Relaxed surfaces of CuMgO2 (Cmme)

Miller indices refer to the conventional cell with roughly a = 6.1 Å, b = 8.3 Å, c = 3.1 Å. A slab's termination, or an adsorbate's site, needn't be the most stable one. Unless it was free, the lattice is the bulk crystal's, which may come from another functional.

A (201) slab (16 Cu, 16 Mg and 32 O atoms), relaxed in r2SCAN:
64
Lattice="8.1467 0 0 0 8.604 0 0 0 21.1962" pbc="T T F"
O 6.11 0.888 7.233
O 2.037 5.19 7.233
Cu 2.037 3.25 7.283
Cu 6.11 7.552 7.283
Mg 4.095 1.084 7.437
Mg 8.125 1.084 7.437
O 4.133 3.238 7.442
Cu 6.11 3.199 7.445
O 8.087 3.238 7.442
Mg 0.022 5.386 7.437
Mg 4.052 5.386 7.437
O 0.059 7.54 7.442
Cu 2.037 7.501 7.445
O 4.014 7.54 7.442
O 2.037 1.29 7.471
O 6.11 5.592 7.471
O 0.026 1.092 9.532
Cu 2.037 1.109 9.475
O 4.047 1.092 9.532
Cu 6.11 1.076 9.532
O 6.11 3.034 9.457
Mg 0.012 3.244 9.536
Mg 4.061 3.244 9.536
Cu 2.037 5.378 9.532
O 4.099 5.394 9.532
Cu 6.11 5.411 9.475
O 8.121 5.394 9.532
O 2.037 7.336 9.457
Mg 4.086 7.546 9.536
Mg 8.134 7.546 9.536
O 2.037 3.433 9.766
O 6.11 7.735 9.766
O 2.037 0.914 11.43
O 6.11 5.216 11.43
Mg 0.012 1.103 11.661
Mg 4.061 1.103 11.661
O 6.11 1.314 11.74
Cu 2.037 3.239 11.721
O 0.026 3.255 11.664
O 4.047 3.255 11.664
Cu 6.11 3.272 11.664
Mg 4.086 5.405 11.661
Mg 8.134 5.405 11.661
O 2.037 5.616 11.74
Cu 6.11 7.541 11.721
Cu 2.037 7.574 11.664
O 4.099 7.557 11.664
O 8.121 7.557 11.664
O 2.037 3.057 13.725
O 6.11 7.359 13.725
O 4.133 1.109 13.754
Cu 6.11 1.149 13.751
O 8.087 1.109 13.754
Mg 4.095 3.263 13.76
Mg 8.125 3.263 13.76
O 0.059 5.411 13.754
O 4.014 5.411 13.754
Cu 2.037 5.451 13.751
Mg 0.022 7.565 13.76
Mg 4.052 7.565 13.76
Cu 2.037 1.097 13.914
Cu 6.11 5.399 13.914
O 6.11 3.46 13.963
O 2.037 7.762 13.963

A (201) slab with OH added as an adsorbate (16 Cu, 1 H, 16 Mg and 33 O atoms, net moment 0.4 μB), relaxed in r2SCAN with the first 32 atoms held:
66
Lattice="8.1467 0 0 0 8.604 0 0 0 21.1962" pbc="T T F"
O 6.11 0.888 5.983
Cu 2.037 3.25 6.033
O 2.037 5.19 5.983
Cu 6.11 7.552 6.033
Mg 4.095 1.084 6.187
Mg 8.125 1.084 6.187
O 2.037 1.29 6.221
O 4.133 3.238 6.192
Cu 6.11 3.199 6.195
O 8.087 3.238 6.192
Mg 0.022 5.386 6.187
Mg 4.052 5.386 6.187
O 6.11 5.592 6.221
O 0.059 7.54 6.192
Cu 2.037 7.501 6.195
O 4.014 7.54 6.192
Cu 2.037 1.109 8.225
O 6.11 3.034 8.207
Cu 6.11 5.411 8.225
O 2.037 7.336 8.207
O 0.026 1.092 8.282
O 4.047 1.092 8.282
Cu 6.11 1.076 8.282
Mg 0.012 3.244 8.286
Mg 4.061 3.244 8.286
Cu 2.037 5.378 8.282
O 4.099 5.394 8.282
O 8.121 5.394 8.282
Mg 4.086 7.546 8.286
Mg 8.134 7.546 8.286
O 2.037 3.433 8.516
O 6.11 7.735 8.516
O 2.039 0.915 10.171
O 6.109 5.2 10.161
Mg 0.012 1.1 10.414
Mg 4.063 1.101 10.421
O 0.031 3.255 10.412
O 4.041 3.251 10.412
Cu 6.112 3.266 10.436
Mg 4.081 5.406 10.403
Mg 8.138 5.406 10.409
Cu 2.034 7.576 10.409
O 4.094 7.56 10.41
O 8.127 7.556 10.41
Cu 2.034 3.232 10.468
O 2.036 5.616 10.467
Cu 6.113 7.529 10.452
O 6.11 1.319 10.695
O 6.112 7.301 12.398
O 0.021 1.109 12.471
O 4.071 1.112 12.512
O 2.038 3.058 12.473
Mg 4.093 3.276 12.511
Mg 8.123 3.257 12.529
O 0.078 5.414 12.499
O 3.994 5.415 12.492
Cu 2.033 5.461 12.496
Mg 0.004 7.581 12.543
Mg 4.07 7.563 12.519
Cu 6.109 1.137 12.605
O 6.107 3.525 12.642
Cu 6.114 5.408 12.617
Cu 2.034 1.098 12.658
O 2.04 7.761 12.701
O 6.205 0.91 14.402
H 5.322 1.043 14.766

A (201) slab with OH added as an adsorbate (16 Cu, 1 H, 16 Mg and 33 O atoms, net moment 0.2 μB), relaxed in r2SCAN with the first 32 atoms held:
66
Lattice="8.1467 0 0 0 8.604 0 0 0 21.1962" pbc="T T F"
O 6.11 0.888 5.983
Cu 2.037 3.25 6.033
O 2.037 5.19 5.983
Cu 6.11 7.552 6.033
Mg 4.095 1.084 6.187
Mg 8.125 1.084 6.187
O 2.037 1.29 6.221
O 4.133 3.238 6.192
Cu 6.11 3.199 6.195
O 8.087 3.238 6.192
Mg 0.022 5.386 6.187
Mg 4.052 5.386 6.187
O 6.11 5.592 6.221
O 0.059 7.54 6.192
Cu 2.037 7.501 6.195
O 4.014 7.54 6.192
Cu 2.037 1.109 8.225
O 6.11 3.034 8.207
Cu 6.11 5.411 8.225
O 2.037 7.336 8.207
O 0.026 1.092 8.282
O 4.047 1.092 8.282
Cu 6.11 1.076 8.282
Mg 0.012 3.244 8.286
Mg 4.061 3.244 8.286
Cu 2.037 5.378 8.282
O 4.099 5.394 8.282
O 8.121 5.394 8.282
Mg 4.086 7.546 8.286
Mg 8.134 7.546 8.286
O 2.037 3.433 8.516
O 6.11 7.735 8.516
O 2.027 0.914 10.163
O 6.114 5.18 10.158
Mg 4.059 1.09 10.41
Mg 8.14 1.09 10.434
O 0.02 3.243 10.415
O 4.043 3.274 10.403
Cu 6.103 3.253 10.44
Mg 4.091 5.437 10.432
Mg 8.143 5.399 10.413
Cu 6.113 7.516 10.425
O 8.143 7.549 10.401
Cu 2.063 7.575 10.437
O 4.104 7.561 10.404
Cu 2.032 3.236 10.465
O 2.045 5.611 10.479
O 6.105 1.327 10.693
O 6.154 7.222 12.299
O 3.942 1.183 12.431
O 0.026 1.077 12.527
O 2.008 3.076 12.462
Mg 8.104 3.223 12.52
Mg 4.074 3.27 12.496
O 0.078 5.389 12.501
O 4.017 5.407 12.53
Cu 2.05 5.456 12.505
Mg 0.019 7.558 12.521
Cu 5.993 1.019 12.639
Cu 2.008 1.103 12.624
Cu 6.12 5.359 12.611
O 6.096 3.47 12.713
O 2.063 7.748 12.672
Mg 4.161 7.642 12.774
O 5.502 0.079 14.244
H 5.131 0.68 14.897

A (201) slab (16 Cu, 16 Mg and 32 O atoms), relaxed in HSE06+D4 with the first 32 atoms held:
64
Lattice="8.1467 0 0 0 8.604 0 0 0 21.1962" pbc="T T F"
O 6.11 0.888 5.983
Cu 2.037 3.25 6.033
O 2.037 5.19 5.983
Cu 6.11 7.552 6.033
Mg 4.095 1.084 6.187
Mg 8.125 1.084 6.187
O 2.037 1.29 6.221
O 4.133 3.238 6.192
Cu 6.11 3.199 6.195
O 8.087 3.238 6.192
Mg 0.022 5.386 6.187
Mg 4.052 5.386 6.187
O 6.11 5.592 6.221
O 0.059 7.54 6.192
Cu 2.037 7.501 6.195
O 4.014 7.54 6.192
Cu 2.037 1.109 8.225
O 6.11 3.034 8.207
Cu 6.11 5.411 8.225
O 2.037 7.336 8.207
O 0.026 1.092 8.282
O 4.047 1.092 8.282
Cu 6.11 1.076 8.282
Mg 0.012 3.244 8.286
Mg 4.061 3.244 8.286
Cu 2.037 5.378 8.282
O 4.099 5.394 8.282
O 8.121 5.394 8.282
Mg 4.086 7.546 8.286
Mg 8.134 7.546 8.286
O 2.037 3.433 8.516
O 6.11 7.735 8.516
O 2.037 0.906 10.191
O 6.11 5.208 10.191
Mg 0.007 1.11 10.403
Mg 4.066 1.11 10.403
O 0.038 3.263 10.418
O 4.035 3.263 10.418
Cu 6.11 3.285 10.422
Mg 4.08 5.412 10.403
Mg 8.14 5.412 10.403
Cu 2.037 7.587 10.422
O 4.111 7.565 10.418
O 8.109 7.565 10.418
O 6.11 1.347 10.539
Cu 2.037 3.234 10.468
O 2.037 5.649 10.539
Cu 6.11 7.536 10.468
O 4.155 1.116 12.51
O 8.065 1.116 12.51
Cu 6.11 1.158 12.491
O 2.037 3.05 12.483
Mg 4.101 3.273 12.495
Mg 8.119 3.273 12.495
O 0.082 5.418 12.51
O 3.992 5.418 12.51
Cu 2.037 5.46 12.491
O 6.11 7.352 12.483
Mg 0.027 7.575 12.495
Mg 4.046 7.575 12.495
Cu 2.037 1.106 12.667
Cu 6.11 5.408 12.667
O 6.11 3.49 12.773
O 2.037 7.792 12.773

A (201) slab with OH added as an adsorbate (16 Cu, 1 H, 16 Mg and 33 O atoms, net moment 1 μB), relaxed in HSE06+D4 with the first 32 atoms held:
66
Lattice="8.1467 0 0 0 8.604 0 0 0 21.1962" pbc="T T F"
O 6.11 0.888 5.983
Cu 2.037 3.25 6.033
O 2.037 5.19 5.983
Cu 6.11 7.552 6.033
Mg 4.095 1.084 6.187
Mg 8.125 1.084 6.187
O 2.037 1.29 6.221
O 4.133 3.238 6.192
Cu 6.11 3.199 6.195
O 8.087 3.238 6.192
Mg 0.022 5.386 6.187
Mg 4.052 5.386 6.187
O 6.11 5.592 6.221
O 0.059 7.54 6.192
Cu 2.037 7.501 6.195
O 4.014 7.54 6.192
Cu 2.037 1.109 8.225
O 6.11 3.034 8.207
Cu 6.11 5.411 8.225
O 2.037 7.336 8.207
O 0.026 1.092 8.282
O 4.047 1.092 8.282
Cu 6.11 1.076 8.282
Mg 0.012 3.244 8.286
Mg 4.061 3.244 8.286
Cu 2.037 5.378 8.282
O 4.099 5.394 8.282
O 8.121 5.394 8.282
Mg 4.086 7.546 8.286
Mg 8.134 7.546 8.286
O 2.037 3.433 8.516
O 6.11 7.735 8.516
O 2.04 0.904 10.189
O 6.108 5.196 10.168
Mg 0.015 1.105 10.401
Mg 4.063 1.106 10.412
O 0.044 3.257 10.409
O 4.028 3.252 10.411
Mg 4.075 5.41 10.397
Mg 8.143 5.41 10.402
Cu 2.035 7.584 10.428
O 4.101 7.569 10.41
O 8.119 7.564 10.406
Cu 2.034 3.23 10.468
Cu 6.112 3.287 10.458
O 2.036 5.646 10.532
Cu 6.112 7.513 10.452
O 6.11 1.343 10.697
O 6.107 7.299 12.399
O 4.192 1.121 12.503
O 8.062 1.117 12.45
O 2.037 3.023 12.483
Mg 4.104 3.296 12.489
Mg 8.108 3.278 12.505
O 0.097 5.418 12.5
O 3.968 5.419 12.496
Cu 2.032 5.465 12.482
Mg 0.002 7.578 12.514
Mg 4.065 7.562 12.498
Cu 6.12 1.146 12.562
Cu 6.114 5.415 12.631
Cu 2.015 1.106 12.676
O 6.105 3.543 12.695
O 2.038 7.819 12.765
O 6.199 0.928 14.332
H 5.297 1.056 14.639
